Relaxed point defects in CaSnSe2 (R-3m)

Each is one defect in a periodic cell, named by the atoms that it adds and removes. Nearby atoms may have rearranged, and its site needn't be the most stable one. Unless it was free, the lattice is the bulk crystal's, which may come from another functional.

One Sn vacancy (Ca16Se32Sn15), relaxed in r2SCAN:
63
Lattice="8.4699 -4.8901 -6.9996 0 9.7802 -6.9996 16.9398 9.7802 -6.9996" pbc="T T T"
Sn 21.034 9.78 -17.497
Sn 18.987 13.326 -17.497
Se 12.709 7.338 -15.706
Se 21.168 7.341 -15.708
Se 19.131 11.045 -15.727
Se 16.941 14.662 -15.708
Ca 14.855 8.577 -14.077
Ca 19.025 8.577 -14.076
Ca 16.94 12.188 -14.076
Ca 8.47 4.89 -13.998
Ca 12.725 4.89 -13.998
Ca 10.597 8.575 -13.998
Se 16.94 2.528 -12.269
Se 10.609 6.125 -12.315
Se 23.269 6.126 -12.316
Se 14.832 6.174 -12.323
Se 19.05 6.174 -12.322
Se 12.763 9.758 -12.323
Se 16.939 9.78 -12.337
Se 21.121 9.755 -12.321
Se 10.66 13.407 -12.269
Se 14.872 13.411 -12.322
Se 19.009 13.414 -12.321
Se 16.94 17.088 -12.316
Sn 16.937 7.305 -10.571
Sn 14.795 11.016 -10.571
Sn 19.083 11.018 -10.555
Sn 14.896 3.541 -10.5
Sn 12.703 7.334 -10.5
Sn 21.176 7.338 -10.507
Sn 10.514 11.13 -10.5
Sn 16.943 14.67 -10.507
Sn 6.321 3.649 -10.43
Sn 10.615 3.652 -10.426
Sn 8.47 7.366 -10.426
Se 8.474 -2.423 -8.683
Se 6.4 1.261 -8.678
Se 10.538 1.262 -8.677
Se 14.749 1.264 -8.727
Se 4.292 4.912 -8.678
Se 8.471 4.891 -8.663
Se 12.646 4.914 -8.678
Se 6.362 8.495 -8.677
Se 10.579 8.495 -8.678
Se 14.802 8.546 -8.683
Se 2.138 8.55 -8.683
Se 8.47 12.141 -8.727
Ca 6.344 -1.206 -7.001
Ca 4.235 2.445 -6.999
Ca 12.704 2.445 -6.999
Ca 2.128 6.097 -7.001
Ca 14.813 6.096 -7.001
Ca 8.47 9.78 -6.999
Ca 12.686 9.781 -7.001
Ca 8.469 2.483 -6.923
Ca 6.385 6.093 -6.923
Ca 10.555 6.094 -6.922
Se 8.469 0.011 -5.291
Se 6.279 3.625 -5.27
Se 4.244 7.329 -5.291
Se 12.699 7.332 -5.292
Sn 6.423 1.344 -3.501
Sn 4.376 4.891 -3.501
